Relaxed point defects in TiN (Fm-3m)

Each is one defect in a periodic cell, named by the atoms that it adds and removes. Nearby atoms may have rearranged, and its site needn't be the most stable one. Unless it was free, the lattice is the bulk crystal's, which may come from another functional.

One N vacancy (N35Ti36), relaxed in r2SCAN:
71
Lattice="0 -4.2324 8.4648 8.4648 0 4.2324 -4.2324 8.4648 0" pbc="T T T"
Ti 2.111 -0.07 2.113
N 0.006 0.005 2.113
N 4.226 0.004 2.119
Ti -0.07 2.113 2.122
Ti -2.114 4.241 2.113
N 0.007 4.229 2.113
N -2.118 6.346 2.122
Ti 0 6.349 2.116
Ti 0.019 0.003 4.223
N 2.119 0.007 4.229
Ti 4.216 0.016 4.216
N 6.345 -0.003 4.236
Ti -2.107 2.118 4.236
N 0.005 2.113 4.226
N 4.229 2.113 4.226
Ti 6.349 2.116 4.232
N -2.113 4.232 4.237
Ti 0.003 4.223 4.213
N 2.113 4.226 4.227
Ti 4.223 4.213 4.229
Ti 2.123 6.335 4.233
N 4.232 6.349 4.232
Ti -2.113 6.351 4.241
N 0.004 6.353 4.236
Ti 2.113 2.122 4.303
N 2.11 -2.118 6.346
Ti 2.116 0 6.349
N 4.236 -0.004 6.345
N -2.117 2.117 6.348
Ti -0.001 2.123 6.335
Ti 4.241 2.113 6.346
N 0 4.232 6.349
Ti 2.118 4.236 6.339
N 4.232 4.237 6.345
N 2.117 6.348 6.349
Ti -0.008 -2.113 6.351
Ti 4.233 -2.123 6.362
N -0.003 0.004 6.353
Ti 6.362 -0.001 6.356
N 2.122 2.118 6.351
N 6.346 2.122 6.35
Ti -2.118 4.229 6.358
Ti 4.229 6.358 6.35
Ti 2.119 -2.122 8.394
Ti 0.01 -4.213 8.468
N 0.004 -2.113 8.472
N 4.227 -2.113 8.471
Ti 6.339 -2.118 8.461
N 8.46 -2.113 8.465
N -2.112 0.003 8.461
Ti 0.016 -0.016 8.481
N 2.113 -0.007 8.469
Ti 4.213 -0.003 8.474
N 6.349 0 8.465
Ti -2.123 2.129 8.464
N -0.004 2.112 8.462
Ti 2.113 2.114 8.456
N 4.237 2.113 8.465
N -2.113 4.239 8.47
Ti -0.003 4.242 8.484
N 2.113 4.233 8.46
Ti 4.232 4.232 8.465
Ti 4.303 -2.113 10.576
N 6.351 -2.122 10.579
N 4.226 -0.005 10.585
Ti 6.335 0.001 10.574
Ti 2.122 0.07 10.584
N 2.118 2.119 10.575
Ti 4.236 2.107 10.579
Ti 2.114 4.224 10.584
N 4.233 4.228 10.584
